Relaxed structures: amorphous Zn77Si23 oxide

A learned potential made each cell by melting and quenching, and DFT then relaxed it at 0 K.

A cell of the glass, with its volume free (O54Si10Zn34), relaxed in r2SCAN+rVV10:
98
Lattice="10.6428 0 0 0 10.6428 0 0 0 10.6428" pbc="T T T"
Zn 8.598 2.613 0.088
Zn 1.386 2.745 0.128
O 4.743 6.21 0.16
Si 5.685 2.163 0.568
O 8.037 8.102 0.644
O 5.705 3.811 0.75
O 0.513 9.661 0.758
O 7.176 1.649 0.931
Si 10.239 4.605 1.021
O 9.708 6.145 0.977
Si 10.629 0.498 1.24
O 4.037 9.09 1.228
O 2.254 6.705 1.325
O 1.231 1.495 1.677
O 4.66 1.599 1.703
O 1.04 4.253 1.689
Zn 1.303 8.224 1.676
O 9.112 3.684 1.751
Zn 4.412 7.277 1.812
Si 7.427 8.326 2.166
O 6.667 9.746 2.317
O 6.381 7.108 2.388
O 9.604 0.351 2.496
Zn 4.849 10.433 2.494
Zn 7.698 0.725 2.551
Zn 2.366 5.389 2.746
Zn 1.476 2.766 3.167
Zn 4.926 2.814 3.331
O 8.65 8.328 3.271
O 3.207 3.622 3.528
O 1.21 8.719 3.485
Zn 9.254 3.983 3.641
O 3.763 6.741 3.61
O 6.403 1.603 3.853
Zn 5.599 6.247 3.937
Zn 10.064 9.55 3.887
Zn 2.286 10.162 4.214
O 8.22 5.441 4.426
O 4.148 10.347 4.382
O 0.055 3.038 4.467
O 1.478 5.643 4.518
O 5.748 4.384 4.575
Zn 2.08 7.41 4.651
Zn 8.049 7.524 4.919
O 0.649 0.008 5.098
Zn 3.36 4.766 5.201
O 8.318 0.539 5.333
Si 7.149 1.633 5.305
O 7.987 3.085 5.341
Si 7.2 4.537 5.314
O 6.154 7.414 5.371
Zn 10.059 1.449 5.459
Zn 4.728 8.684 5.48
Zn 0.64 4.507 5.774
O 2.71 8.563 6.118
Zn 4.521 0.605 6.278
O 9.327 7.728 6.289
O 6.022 1.856 6.484
O 2.328 3.713 6.52
O 3.951 5.909 6.74
Zn 1.483 10.045 6.792
O 7.13 5.022 6.86
O 5.485 9.696 7.042
O 2.875 0.786 7.238
O 10.055 4.953 7.184
Zn 5.707 6.416 7.186
Zn 8.554 6.308 7.347
O 10.342 1.824 7.382
Zn 1.55 2.263 7.47
Zn 2.851 7.339 7.58
Zn 9.254 3.401 7.776
Zn 9.293 8.749 7.859
Zn 3.293 4.473 8.108
Zn 6.271 2.866 8.225
O 6.735 7.629 8.225
O 0.226 9.795 8.231
Si 6.411 9.228 8.313
O 7.876 9.969 8.438
Zn 9.259 0.722 8.678
O 2 5.942 8.669
O 8.057 2.506 8.857
O 5.319 4.54 8.858
Zn 0.184 5.565 8.879
Zn 3.605 1.436 8.995
O 2.408 2.965 9.219
O 9.342 6.934 9.179
O 3.076 8.299 9.424
O 5.332 1.829 9.661
O 5.491 9.527 9.656
Zn 1.398 9.7 9.667
O 3.016 0.047 10.138
O 10.374 4.064 10.12
Zn 2.899 6.431 10.244
Si 5.788 5.075 10.344
Si 4.005 9.397 10.265
O 7.353 5.606 10.37
O 10.029 1.198 10.526
Si 8.528 6.728 10.595

A cell of the glass, with its volume free (O54Si10Zn34), relaxed in r2SCAN+rVV10:
98
Lattice="10.6751 0 0 0 10.6751 0 0 0 10.6751" pbc="T T T"
O 9.166 3.503 0.094
Zn 10.24 8.159 0.127
O 2.745 1.453 0.527
Zn 0.227 3.914 0.792
Zn 6.425 7.21 0.884
O 6.552 9.04 1.011
O 8.634 0.515 1.12
Si 3.167 10.627 1.133
Zn 0.698 0.885 1.24
O 2.038 4.395 1.364
O 7.858 5.952 1.534
Zn 8.775 2.422 1.715
O 1.745 10.008 1.73
Zn 3.326 2.987 1.843
O 2.877 7.242 1.834
O 5.165 3.253 2.026
O 9.69 7.923 1.966
Zn 6.37 4.698 2.109
O 0.058 2.349 2.188
O 10.292 5.294 2.152
O 4.221 0.293 2.268
Si 9.155 6.422 2.392
Zn 7.509 9.885 2.408
O 5.446 6.485 2.523
Zn 1.448 5.847 2.566
O 7.653 3.313 2.983
Si 4.002 6.945 3.003
Zn 6.068 2.03 3.071
Zn 1.936 8.692 3.186
O 6.391 0.336 3.785
Zn 0.91 2.834 3.804
O 2.802 3.136 3.825
O 3.285 5.744 3.881
O 3.903 8.333 3.925
Zn 10.09 8.478 3.939
O 8.698 6.418 3.968
O 0.888 7.105 3.962
Zn 4.518 10.416 4.036
O 8.333 9.228 4.172
Zn 8.563 4.355 4.3
O 0.86 9.667 4.523
Si 3.335 4.347 4.778
O 10.146 3.477 5.001
Zn 7.757 7.707 5.24
Zn 7.633 0.11 5.263
O 4.874 4.263 5.271
O 3.117 0.104 5.366
O 0.767 1.418 5.367
Si 1.512 10.646 5.609
Zn 1.034 6.221 5.697
O 7.683 4.902 5.93
Zn 3.622 8.155 5.866
Si 10.104 2.192 6.011
O 2.238 4.539 5.968
O 8.74 1.401 6.063
Zn 5.894 5.734 6.12
O 5.779 7.639 6.065
O 5.679 1.579 6.567
O 2.176 7.379 6.722
O 10.32 5.624 6.933
O 7.027 9.814 6.892
Zn 5.432 3.315 6.962
Si 8.686 5.532 7.082
O 8.234 7.121 7.083
Zn 4.056 0.651 7.189
O 1.19 10.263 7.183
Si 5.858 8.771 7.326
O 4.342 9.362 7.276
O 10.626 2.519 7.541
Zn 1.736 3.622 7.6
O 5.388 4.975 7.863
Zn 6.861 0.88 7.954
Zn 1.575 8.576 8.016
O 2.756 1.925 8.085
O 8.356 4.587 8.358
Zn 1.071 1.049 8.531
O 6.196 8.292 8.844
Zn 9.256 2.951 8.897
Zn 0.209 6.096 8.852
Zn 8.133 7.994 8.856
O 8.297 1.237 9.146
O 5.333 0.698 9.202
O 1.076 4.438 9.253
Si 5.003 5.233 9.424
Zn 4.013 1.972 9.68
O 3.806 6.333 9.653
O 1.181 7.798 9.704
O 9.312 6.725 9.801
O 9.075 9.42 9.799
O 4.285 3.849 9.93
O 0.003 0.783 10.106
Si 9.084 0.301 10.213
Zn 5.62 9.8 10.22
Zn 2.602 4.884 10.281
Zn 8.212 5.174 10.297
O 6.259 5.647 10.354
Zn 2.961 7.805 10.571
O 3.659 9.589 10.656

A cell of the glass, with its volume free (O54Si10Zn34), relaxed in r2SCAN+rVV10:
98
Lattice="10.7192 0 0 0 10.7192 0 0 0 10.7192" pbc="T T T"
O 6.216 6.089 0.005
Zn 4.533 5.47 0.145
O 3.596 3.907 0.169
O 9.174 4.718 0.267
Zn 9.78 8.665 0.67
Zn 7.907 6.083 0.759
O 8.778 1.682 0.946
O 0.571 0.867 1.085
O 1.028 4.988 1.173
Zn 1.865 6.745 1.242
Zn 6.943 1.407 1.312
Zn 4.324 2.549 1.253
O 3.93 0.063 1.619
O 0.197 7.619 1.723
Si 9.832 0.842 1.874
O 9.34 10.02 2.095
Zn 2.148 0.702 2.161
O 6.464 10.428 2.23
O 5.934 2.758 2.355
O 8.022 7.063 2.501
O 2.727 2.524 2.582
Si 4.941 10.243 2.79
Zn 1.412 3.954 2.899
O 4.916 8.622 2.934
Zn 9.827 6.464 2.974
O 2.669 7.206 2.998
Zn 7.815 9.069 2.954
O 9.927 1.594 3.311
Zn 1.082 8.421 3.33
O 5.072 6.032 3.462
O 10.422 4.727 3.643
Si 4.151 7.381 3.636
O 1.552 10.246 3.615
Si 6.388 2.923 3.899
Zn 7.04 6.034 3.91
O 7.485 4.117 4.063
O 4.491 0.223 4.211
Zn 3.466 2.036 4.306
Zn 9.373 3.291 4.329
O 7.053 1.545 4.451
O 10.661 7.456 4.564
Zn 8.862 0.616 4.714
O 2.213 4.551 4.734
Zn 4.095 4.919 4.715
O 5.007 3.162 4.801
O 8.164 9.474 4.82
Zn 0.693 5.764 5.07
Si 1.318 0 5.158
O 4.071 7.686 5.225
O 1.91 1.518 5.371
O 7.607 6.805 5.627
Zn 4.025 9.562 5.748
O 10.516 10.51 5.668
Zn 9.759 8.636 5.847
Zn 6.024 0.768 5.864
O 9.281 2.223 5.977
O 2.202 9.769 6.142
Zn 7.113 8.816 6.366
O 4.139 5.208 6.7
O 5.587 9.876 6.717
Zn 2.304 4.594 6.832
Zn 7.922 3.008 7.043
O 0.579 5.381 7.025
O 6.904 4.61 7.15
Si 7.462 6.115 7.104
Zn 4.519 7.052 7.059
Zn 5.06 3.635 7.212
Zn 1.942 1.661 7.309
O 6.046 2.045 7.322
Zn 9.72 0.792 7.439
O 0.019 7.933 7.521
O 8.554 9.631 7.635
O 6.384 7.182 7.788
O 2.959 3.088 7.906
O 8.9 6.094 7.866
Zn 1.481 9.143 7.856
Si 10.49 6.413 8.006
O 3.137 7.861 8.1
O 0.827 0.485 8.204
O 8.545 1.958 8.62
Zn 6.671 1.326 8.985
Si 8.408 9.492 9.268
O 0.234 6.151 9.568
Zn 2.309 3.453 9.677
Zn 6.321 7.702 9.708
Si 3.248 8.202 9.687
O 7.054 10.272 9.711
O 0.403 3.491 9.824
O 2.05 9.271 9.934
O 4.733 8.786 10.017
O 9.778 10.003 9.97
Zn 0.814 0.078 10.073
Zn 9.266 2.756 10.15
O 8.266 8.018 10.052
O 5.559 1.609 10.61
Si 0.032 4.891 10.617
O 3.129 6.837 10.573
Zn 5.168 10.47 10.649

A cell of the glass, with its volume free (O57Si11Zn35), relaxed in r2SCAN+rVV10:
103
Lattice="10.8249 0 0 0 10.8249 0 0 0 10.8249" pbc="T T T"
Si 3.288 1.435 0.021
O 2.885 7.983 0.099
Zn 8.335 3.602 0.237
O 2.242 0.279 0.44
O 2.658 2.872 0.528
O 10.499 7.469 0.492
O 5.423 8.928 0.484
O 4.687 1.182 0.832
O 7.498 1.948 1.249
O 3.603 5.244 1.214
O 10.203 0.258 1.38
Zn 0.138 3.841 1.432
Si 3.113 3.809 1.773
Zn 8.446 0.404 2.027
O 9.217 4.318 2.007
Zn 1.121 10.806 2.047
Si 10.758 7.83 2.066
Si 5.65 8.986 2.084
O 6.655 4.676 2.209
O 1.214 8.823 2.235
O 6.862 9.986 2.451
Zn 6.266 2.594 2.613
Zn 5.075 5.769 2.591
O 9.377 8.508 2.574
Zn 4.172 0.697 2.718
O 4.243 3.177 2.738
O 1.698 3.928 2.675
O 6.047 7.509 2.689
O 4.304 9.536 2.806
O 0.174 6.49 2.972
Si 8.037 4.494 3.077
Zn 7.874 7.517 3.266
Zn 2.779 8.447 3.32
O 2.316 0.76 3.431
O 3.317 6.563 3.634
Zn 1.657 5.595 3.833
O 8.681 0.279 4.024
O 7.705 3.217 4.038
O 5.545 1.303 4.126
Zn 1.467 2.354 4.121
O 8.315 5.744 4.131
Zn 9.802 9.648 4.212
Zn 6.823 10.518 4.366
Zn 4.518 3.299 4.721
O 5.356 5.002 4.849
Zn 10.22 6.772 4.839
Zn 8.95 1.98 4.887
O 10.669 2.773 4.925
O 0.416 8.668 4.925
O 8.719 8.097 5.069
Zn 4.136 6.396 5.295
O 2.967 9 5.298
Zn 3.033 0.566 5.358
O 2.953 2.606 5.532
Zn 7.068 5.284 5.678
O 0.846 5.679 5.709
O 6.522 9.138 5.859
Si 1.491 9.201 6.005
Zn 5.968 1.364 6.127
O 1.329 10.808 6.296
Zn 0.416 3.825 6.395
Si 7.833 8.304 6.423
O 7.839 1.418 6.467
Zn 4.614 9.035 6.492
O 4.49 0.133 6.591
O 7.534 6.807 6.988
O 4.398 7.126 6.982
O 7.329 4.202 7.309
O 5.195 2.641 7.372
O 1.316 8.374 7.377
Zn 1.207 6.441 7.51
O 8.701 9.173 7.5
Zn 3.217 2.572 7.564
Zn 8.736 2.77 7.658
Zn 0.563 0.875 7.836
O 9.955 4.295 7.805
O 1.333 2.739 7.872
Zn 8.063 0.135 8.012
Zn 8.587 5.674 8.215
Si 6.089 3.684 8.253
O 5.021 4.878 8.388
Si 4.266 6.278 8.372
Zn 10.411 8.808 8.371
Zn 4.809 0.217 8.538
O 9.581 1.271 8.554
O 2.697 5.964 8.688
O 10.448 6.872 8.774
O 3.851 9.448 9.116
O 6.578 0.154 9.168
O 3.535 1.525 9.257
Zn 0.304 3.586 9.282
O 0.421 10.26 9.288
O 6.782 3.162 9.618
O 4.99 7.098 9.56
Zn 1.992 9.566 10.046
O 8.825 5.481 10.207
Si 10.258 6.241 10.29
Si 4.33 8.401 10.257
Zn 10.257 0.857 10.414
Zn 6.423 1.355 10.602
O 0.683 5.199 10.623
Zn 2.449 6.098 10.709
O 10.244 2.811 10.78

A cell of the glass, with its volume free (O54Si10Zn34), relaxed in r2SCAN+rVV10:
98
Lattice="10.5867 0 0 0 10.5867 0 0 0 10.5867" pbc="T T T"
Zn 0.442 9.361 0.04
O 1.081 3.109 0.075
O 7.099 8.55 0.101
O 8.042 5.699 0.22
O 4.1 8.761 0.415
Zn 5.287 2.107 0.453
Zn 5.58 7.47 0.569
Zn 9.977 1.71 0.73
O 0.455 6.094 0.849
O 6.136 0.521 0.886
O 6.487 3.681 0.921
Zn 4.851 4.799 0.919
O 3.34 1.114 0.987
Zn 1.643 4.539 1.202
O 9.15 10.553 1.608
O 0.705 8.619 1.781
Zn 8.093 8.886 1.752
Zn 4.715 10.04 1.826
O 3.268 5.247 2.004
Si 0.082 7.131 2.046
Zn 7.511 0.835 2.217
Zn 7.661 5.908 2.214
O 5.798 6.378 2.152
O 9.083 7.338 2.361
O 10.099 2.473 2.519
Si 3.021 1.372 2.566
Zn 0.056 10.196 2.82
O 2.331 2.826 2.872
Zn 4.062 6.873 2.965
O 1.928 0.287 3.151
O 4.092 8.788 3.221
O 7 9.712 3.242
O 4.47 1.145 3.301
O 8.71 4.729 3.304
O 0.835 6.482 3.343
Zn 3.692 4.067 3.438
O 7.584 2.283 3.463
Si 8.973 3.131 3.494
Zn 0.821 2.008 4.049
Zn 5.601 9.078 4.418
Zn 5.85 2.074 4.479
O 9.952 0.194 4.553
Zn 2.899 9.765 4.554
O 4.995 3.777 4.706
O 3.117 6.274 4.715
Si 1.581 6.829 4.756
Zn 8.117 10.162 4.774
O 9.834 3.17 4.928
Zn 9.61 5.307 4.956
O 1.515 8.43 5.069
O 1.913 1.502 5.595
O 6.159 7.586 5.55
O 6.839 0.76 5.718
O 8.678 8.442 5.71
O 0.608 6.051 5.797
Zn 10.502 9.22 5.771
Zn 4.08 4.937 5.894
O 4.329 9.781 5.948
O 8.165 5.84 6.155
Zn 9.816 1.615 6.285
Si 7.607 7.368 6.32
O 2.522 3.923 6.643
Si 1.944 2.447 6.889
O 8.246 2.533 7.104
Zn 5.22 8.378 7.104
Zn 4.291 0.632 7.212
Si 7.065 1.434 7.209
O 10.349 10.475 7.19
Zn 1.135 5.098 7.383
O 5.59 2.077 7.524
Zn 8.338 4.474 7.525
O 0.46 2.632 7.555
O 4.519 5.459 7.656
O 7.152 7.698 7.87
O 2.735 1.571 8.079
O 7.482 0.276 8.306
Zn 1.167 0.339 8.414
O 10.032 5.132 8.398
O 3.858 7.878 8.425
Zn 5.198 3.761 8.454
Zn 9.19 9.974 8.674
Si 3.705 6.261 8.813
O 6.994 4.308 8.908
O 2.114 5.964 8.895
O 4.694 10.199 8.885
Zn 10.374 3.406 9.259
O 2.07 9.52 9.43
Zn 0.235 6.539 9.548
O 9.81 8.216 9.46
Si 3.621 9.151 9.518
Zn 8.056 7.231 9.555
Zn 6.465 10.163 9.795
O 10.46 0.494 9.885
Zn 2.638 2.223 10.048
O 4.219 3.328 10.068
O 4.591 6.131 10.137
O 8.803 3.059 10.386
Si 7.615 4.166 10.413

A cell of the glass, with its volume free (O54Si10Zn34), relaxed in r2SCAN+rVV10:
98
Lattice="10.6787 0 0 0 10.6787 0 0 0 10.6787" pbc="T T T"
O 5.695 1.223 0.022
O 4.42 9.056 0.005
O 2.548 0.375 0.103
O 8.767 2.096 0.119
Zn 2.435 2.412 0.3
Zn 8.373 9.184 0.263
O 10.354 9.366 0.363
O 5.823 3.906 0.563
Si 3.686 7.712 0.639
O 0.593 1.929 0.74
Zn 0.43 7.541 0.954
Si 5.556 2.411 1.136
Zn 4.093 0.127 1.219
O 7.488 6.171 1.236
O 2.253 8.19 1.195
Zn 0.952 10.6 1.201
O 3.97 2.323 1.57
O 7.244 9.495 1.724
O 4.702 7.142 1.79
Zn 5.948 5.329 1.931
Zn 8.494 2.384 2.092
O 6.551 2.139 2.415
O 9.614 3.932 2.622
Zn 8.874 5.84 2.619
O 10.408 6.971 2.631
Zn 5.762 8.779 2.627
O 1.698 4.383 2.675
Zn 3.376 3.55 3.044
O 4.629 10.367 2.983
O 9.377 0.897 3.116
Zn 8.348 9.958 3.124
O 1.202 0.014 3.186
Si 0.359 3.942 3.42
O 4.875 4.774 3.374
Zn 4.179 6.613 3.623
Zn 3.014 0.081 3.933
Si 0.081 0.929 3.971
Zn 5.572 1.352 4.143
O 0.638 2.458 4.091
O 3.627 1.998 4.185
Zn 0.842 6.848 4.156
O 7.761 5.579 4.268
O 5.597 7.783 4.269
O 8.397 8.952 4.665
O 0.091 4.918 4.789
O 2.693 6.322 4.776
Zn 5.993 4.529 4.943
Zn 7.435 7.351 4.927
O 6.532 2.657 5.255
O 10.637 0.447 5.523
Zn 2.48 2.205 5.606
Zn 8.917 4.675 5.565
O 0.622 7.993 5.737
Zn 9.84 9.383 5.747
O 5.458 0.007 5.819
Zn 5.378 8.746 5.959
O 2.848 10.651 6.004
O 8.995 2.786 6.289
O 4.728 5.433 6.318
Si 3.391 6.349 6.271
Zn 0.887 4.649 6.571
Zn 2.086 8.967 6.587
Si 7.375 2.861 6.651
O 3.734 7.887 6.672
Si 4.262 0.469 6.818
O 7.284 4.526 6.81
O 6.813 7.683 6.856
O 4.042 2.052 7.03
O 1.369 2.851 6.963
Zn 10.391 1.726 7.062
O 2.28 5.78 7.346
Zn 10.505 7.369 7.433
Zn 6.215 5.963 7.55
O 10.13 5.509 7.672
O 9.598 9.026 7.665
O 6.913 1.995 7.882
Zn 7.749 8.694 8.146
Zn 2.921 3.018 8.177
O 4.326 10.33 8.223
O 1.555 8.675 8.532
O 10.444 1.079 8.931
Zn 2.016 6.731 9.06
Zn 10.582 9.782 9.146
Si 10.111 5.11 9.297
O 10.667 3.594 9.447
Zn 2.868 9.764 9.416
O 7.524 10.159 9.398
O 6.158 5.948 9.486
Zn 7.438 1.469 9.566
Zn 5.665 10.132 9.628
O 3.071 3.77 9.806
O 8.607 5.016 9.846
O 8.211 7.588 9.792
O 0.353 6.257 10.005
Zn 4.585 4.889 10.053
Si 10.271 2.169 10.17
O 3.535 6.574 10.17
Si 7.567 6.193 10.274
